Relaxed structures: LiAgGa2Se4

One point defect at a time was put into LiAgGa2Se4: Ga vacancy (site 2 of 2); Se-on-Ag antisite. The perfect cell has 32 atoms. Its lattice was held, and the atoms relaxed.

A neutral Ga vacancy (site 2 of 2) in LiAgGa2Se4 (I-4), 32-atom cell, relaxed in r2SCAN:
{"group": "I-4", "cell": {"a": 8.414, "c": 21.804}, "sites": [["Ag", "4e", 0, 0, 0.2518], ["Ag", "4f", 0, 0.5, 0.0108], ["Ga", "2a", 0, 0, 0], ["Ga", "2c", 0, 0.5, 0.25], ["Ga", "2d", 0, 0.5, 0.75], ["Ga", "8g", 0.2439, 0.2537, 0.3773], ["Li", "8g", 0.2432, 0.7536, 0.3784], ["Se", "8g", 0.0069, 0.7363, 0.1861], ["Se", "8g", 0.0108, 0.237, 0.9373], ["Se", "8g", 0.0126, 0.7329, 0.6847], ["Se", "8g", 0.0143, 0.2229, 0.4395]]}

A neutral Ga vacancy (site 2 of 2) in LiAgGa2Se4 (I-4), 32-atom cell, relaxed in PBEsol:
{"group": "I-4", "cell": {"a": 8.318, "c": 21.846}, "sites": [["Ag", "4e", 0, 0, 0.2507], ["Ag", "4f", 0, 0.5, 0.0107], ["Ga", "2a", 0, 0, 0], ["Ga", "2c", 0, 0.5, 0.25], ["Ga", "2d", 0, 0.5, 0.75], ["Ga", "8g", 0.2419, 0.2515, 0.3782], ["Li", "8g", 0.2404, 0.7519, 0.3795], ["Se", "8g", 0.0066, 0.7384, 0.1854], ["Se", "8g", 0.0088, 0.2411, 0.938], ["Se", "8g", 0.0093, 0.737, 0.6848], ["Se", "8g", 0.0132, 0.2181, 0.4426]]}

A neutral Se-on-Ag antisite in LiAgGa2Se4 (I-4), 32-atom cell, spin-polarized, relaxed in r2SCAN:
32
Lattice="5.9495 5.9495 0 -5.9495 5.9495 0 5.9495 0 10.9022" pbc="T T T"
Ga -2.917 8.914 0.042
Li -0.009 6.007 0.084
Li 0.137 0.182 0.163
Se 1.146 9.873 0.996
Se 1.457 4.312 1.304
Se 4.511 7.623 1.429
Se -1.608 7.48 1.492
Se -4.113 5.924 2.326
Ag 2.931 5.926 2.74
Ga -0.026 3.116 2.789
Ga -0.068 8.764 2.813
Se -1.341 4.63 4.046
Se 4.688 4.473 4.111
Se 1.403 7.499 4.213
Se 1.309 1.707 4.255
Li 3.117 9.014 5.388
Li 3.149 3.018 5.523
Ga 0.057 5.917 5.478
Ga 5.996 5.967 5.5
Se 7.53 4.595 6.749
Se 4.492 1.298 6.824
Se 1.579 4.581 6.801
Se 4.449 7.287 6.794
Ag 5.958 3.027 8.181
Ga 8.975 5.887 8.183
Ga 2.985 5.954 8.192
Ag 5.951 8.936 8.228
Se 7.638 7.348 9.55
Se 4.334 4.531 9.622
Se 1.687 7.451 9.555
Se 4.368 10.485 9.661
Ga 3.089 2.873 10.846

A neutral Se-on-Ag antisite in LiAgGa2Se4 (I-4), 32-atom cell, spin-polarized, relaxed in PBEsol:
32
Lattice="5.8817 5.8817 0 -5.8817 5.8817 0 5.8817 0 10.9229" pbc="T T T"
Ga -2.877 8.811 0.05
Li -0.03 5.976 0.101
Li 0.149 0.194 0.177
Se 1.092 9.735 0.97
Se 1.437 4.301 1.296
Se 4.452 7.505 1.447
Se -1.653 7.346 1.552
Se -4.104 5.853 2.334
Ag 2.885 5.852 2.748
Ga -0.034 3.098 2.79
Ga -0.061 8.641 2.83
Se -1.361 4.641 4.009
Se 4.624 4.442 4.099
Se 1.328 1.709 4.25
Se 1.435 7.409 4.236
Li 3.12 8.936 5.379
Li 3.148 2.992 5.532
Ga 0.068 5.839 5.491
Ga 5.943 5.909 5.503
Se 4.452 1.295 6.848
Se 1.556 4.477 6.821
Se 7.441 4.5 6.757
Se 4.401 7.231 6.805
Ag 5.884 2.994 8.195
Ga 8.874 5.798 8.202
Ga 2.949 5.879 8.205
Ag 5.876 8.818 8.249
Se 4.32 4.48 9.639
Se 7.527 7.261 9.559
Se 1.644 7.378 9.566
Se 4.366 10.361 9.689
Ga 3.059 2.833 10.866
